Relaxed crystal structures

K2La2Ti3O10 (I4/mmm), relaxed in r2SCAN+rVV10:
{"group": "I4/mmm", "cell": {"a": 3.871, "c": 29.539}, "sites": [["K", "4e", 0, 0, 0.292], ["La", "4e", 0, 0, 0.4281], ["Ti", "2a", 0, 0, 0], ["Ti", "4e", 0, 0, 0.1413], ["O", "4c", 0, 0.5, 0], ["O", "4e", 0, 0, 0.0647], ["O", "4e", 0, 0, 0.2002], ["O", "8g", 0, 0.5, 0.1278]]}

Li2La2Ti3O10 (I4/mmm), relaxed in r2SCAN+rVV10:
{"group": "I4/mmm", "cell": {"a": 3.847, "c": 26.122}, "sites": [["Li", "4d", 0, 0.5, 0.25], ["La", "4e", 0, 0, 0.4181], ["Ti", "2a", 0, 0, 0], ["Ti", "4e", 0, 0, 0.1597], ["O", "4c", 0, 0.5, 0], ["O", "4e", 0, 0, 0.0735], ["O", "4e", 0, 0, 0.2272], ["O", "8g", 0, 0.5, 0.1446]]}

Ti7C4O6 (R-3m), relaxed in r2SCAN+rVV10:
{"group": "R-3m", "cell": {"a": 3.017, "c": 70.5}, "sites": [["Ti", "3a", 0, 0, 0], ["C", "6c", 0, 0, 0.3511], ["Ti", "6c", 0, 0, 0.7031], ["O", "6c", 0, 0, 0.0492], ["O", "6c", 0, 0, 0.4192], ["Ti", "6c", 0, 0, 0.7652], ["C", "6c", 0, 0, 0.1171], ["Ti", "6c", 0, 0, 0.4689], ["O", "6c", 0, 0, 0.8149]]}

K2Ti5O8N2 (C2/m), relaxed in r2SCAN+rVV10:
{"group": "C2/m", "cell": {"a": 19.575, "b": 2.983, "c": 9.653, "beta": 132.83}, "sites": [["K", "4i", 0.914, 0, 0.5498], ["Ti", "2a", 0, 0, 0], ["Ti", "4i", 0.6805, 0, 0.1996], ["Ti", "4i", 0.1504, 0, 0.8834], ["N", "4i", 0.0948, 0, 0.9843], ["O", "4i", 0.5748, 0, 0.1863], ["O", "4i", 0.2497, 0, 0.3534], ["O", "4i", 0.7353, 0, 0.0869], ["O", "4i", 0.5915, 0, 0.7175]]}

K2Ti5O8N2 (C2/m), relaxed in r2SCAN:
{"group": "C2/m", "cell": {"a": 19.599, "b": 2.992, "c": 9.758, "beta": 132.52}, "sites": [["K", "4i", 0.9126, 0, 0.5502], ["Ti", "2a", 0, 0, 0], ["Ti", "4i", 0.6796, 0, 0.1951], ["Ti", "4i", 0.1503, 0, 0.8833], ["N", "4i", 0.0945, 0, 0.9832], ["O", "4i", 0.5744, 0, 0.1831], ["O", "4i", 0.2478, 0, 0.347], ["O", "4i", 0.7345, 0, 0.0841], ["O", "4i", 0.5922, 0, 0.7203]]}

K2Ti5O8N2 (C2/m), relaxed in r2SCAN+rVV10:
{"group": "C2/m", "cell": {"a": 19.135, "b": 2.99, "c": 9.751, "beta": 129.94}, "sites": [["K", "4i", 0.9209, 0, 0.5506], ["Ti", "2a", 0, 0, 0], ["Ti", "4i", 0.6836, 0, 0.2022], ["Ti", "4i", 0.1494, 0, 0.8674], ["O", "4i", 0.0993, 0, 1], ["O", "4i", 0.5677, 0, 0.1741], ["O", "4i", 0.2412, 0, 0.3464], ["O", "4i", 0.7357, 0, 0.0945], ["N", "4i", 0.5902, 0, 0.724]]}

Rb2La2Ti3O10 (I4/mmm), relaxed in r2SCAN+rVV10:
{"group": "I4/mmm", "cell": {"a": 3.895, "c": 30.231}, "sites": [["Rb", "4e", 0, 0, 0.2921], ["La", "4e", 0, 0, 0.4301], ["Ti", "2a", 0, 0, 0], ["Ti", "4e", 0, 0, 0.1368], ["O", "4c", 0, 0.5, 0], ["O", "4e", 0, 0, 0.063], ["O", "4e", 0, 0, 0.1944], ["O", "8g", 0, 0.5, 0.124]]}

K2Ti5O8N2 (Cm), relaxed in r2SCAN+rVV10:
{"group": "Cm", "cell": {"a": 19.544, "b": 2.984, "c": 9.68, "beta": 132.99}, "sites": [["K", "2a", 0.914, 0, 0.5498], ["K", "2a", 0.0785, 0, 0.4435], ["Ti", "2a", 0.0029, 0, -0.0001], ["Ti", "2a", 0.682, 0, 0.199], ["Ti", "2a", 0.3139, 0, 0.7848], ["Ti", "2a", 0.1511, 0, 0.8836], ["Ti", "2a", 0.84, 0, 0.11], ["N", "2a", 0.0902, 0, 0.9792], ["O", "2a", 0.8959, 0, -0.0059], ["O", "2a", 0.5677, 0, 0.1796], ["O", "2a", 0.4206, 0, 0.8088], ["O", "2a", 0.2461, 0, 0.3561], ["O", "2a", 0.7454, 0, 0.6354], ["N", "2a", 0.7371, 0, 0.0919], ["O", "2a", 0.2619, 0, 0.9017], ["O", "2a", 0.5884, 0, 0.7135], ["O", "2a", 0.4093, 0, 0.2708]]}

Rb2Ti5O8N2 (Cm), relaxed in r2SCAN+rVV10:
{"group": "Cm", "cell": {"a": 19.593, "b": 3.006, "c": 9.878, "beta": 131.8}, "sites": [["Rb", "2a", 0.913, 0, 0.547], ["Rb", "2a", 0.0833, 0, 0.444], ["Ti", "2a", 0.0047, 0, -0.0012], ["Ti", "2a", 0.6799, 0, 0.1883], ["Ti", "2a", 0.3198, 0, 0.7968], ["Ti", "2a", 0.1539, 0, 0.8856], ["Ti", "2a", 0.8404, 0, 0.1074], ["N", "2a", 0.0913, 0, 0.9767], ["O", "2a", 0.8987, 0, 0.9976], ["O", "2a", 0.5672, 0, 0.1704], ["O", "2a", 0.4249, 0, 0.8174], ["O", "2a", 0.2393, 0, 0.3392], ["O", "2a", 0.756, 0, 0.6516], ["N", "2a", 0.7367, 0, 0.0863], ["O", "2a", 0.2654, 0, 0.9062], ["O", "2a", 0.5945, 0, 0.7233], ["O", "2a", 0.4061, 0, 0.2613]]}

Na2Ti5O8N2 (Cm), relaxed in r2SCAN+rVV10:
{"group": "Cm", "cell": {"a": 19.499, "b": 2.96, "c": 10.931, "beta": 139.4}, "sites": [["Na", "2a", 0.91, 0, 0.553], ["Na", "2a", 0.0732, 0, 0.4522], ["Ti", "2a", 0.0176, 0, -0.0512], ["Ti", "2a", 0.71, 0, 0.1285], ["Ti", "2a", 0.306, 0, 0.7138], ["Ti", "2a", 0.1511, 0, 0.818], ["Ti", "2a", 0.8597, 0, 0.0395], ["N", "2a", 0.1, 0, 0.9151], ["O", "2a", 0.903, 0, 0.9192], ["O", "2a", 0.5949, 0, 0.1133], ["O", "2a", 0.4152, 0, 0.7414], ["O", "2a", 0.2861, 0, 0.2956], ["O", "2a", 0.7214, 0, 0.5623], ["N", "2a", 0.7549, 0, 0.0222], ["O", "2a", 0.2625, 0, 0.8304], ["O", "2a", 0.5737, 0, 0.6446], ["O", "2a", 0.4431, 0, 0.1981]]}

K2Al2Ti3O10 (C2/m), relaxed in r2SCAN+rVV10:
{"group": "C2/m", "cell": {"a": 18.897, "b": 2.93, "c": 9.469, "beta": 131.36}, "sites": [["K", "4i", 0.9282, 0, 0.55], ["Ti", "2a", 0, 0, 0], ["Ti", "4i", 0.6883, 0, 0.2094], ["Al", "4i", 0.1546, 0, 0.8804], ["O", "4i", 0.0997, 0, 0.9955], ["O", "4i", 0.5721, 0, 0.1836], ["O", "4i", 0.2523, 0, 0.3623], ["O", "4i", 0.7366, 0, 0.09], ["O", "4i", 0.5939, 0, 0.7321]]}

K2Ti5O8N2 (C2/m), relaxed in r2SCAN+rVV10:
{"group": "C2/m", "cell": {"a": 13.716, "b": 2.996, "c": 10.032, "beta": 85.98}, "sites": [["K", "4i", 0.2629, 0, 0.1807], ["Ti", "2a", 0, 0, 0], ["Ti", "4i", 0.5068, 0, 0.2654], ["Ti", "4i", 0.1526, 0, 0.4834], ["O", "4i", 0.5767, 0, 0.0736], ["O", "4i", 0.9278, 0, 0.1708], ["N", "4i", 0.0777, 0, 0.328], ["O", "4i", 0.5942, 0, 0.5878], ["O", "4i", 0.7322, 0, 0.4015]]}
